Relaxed crystal structures

ScNbGaC (P63mc), relaxed in r2SCAN:
{"group": "P6_3mc", "cell": {"a": 3.195, "c": 13.967}, "sites": [["C", "2a", 0, 0, 0], ["Nb", "2b", "1/3", "2/3", 0.0829], ["Sc", "2b", "1/3", "2/3", 0.4056], ["Ga", "2b", "1/3", "2/3", 0.7401]]}

Ti4WC5 (C2/m), relaxed in r2SCAN:
{"group": "C2/m", "cell": {"a": 10.167, "b": 3.06, "c": 7.499, "beta": 119.73}, "sites": [["W", "2a", 0, 0, 0], ["Ti", "4i", 0.1968, 0, 0.7992], ["Ti", "4i", 0.3978, 0, 0.5962], ["C", "2c", 0, 0, 0.5], ["C", "4i", 0.1993, 0, 0.2982], ["C", "4i", 0.4007, 0, 0.0998]]}
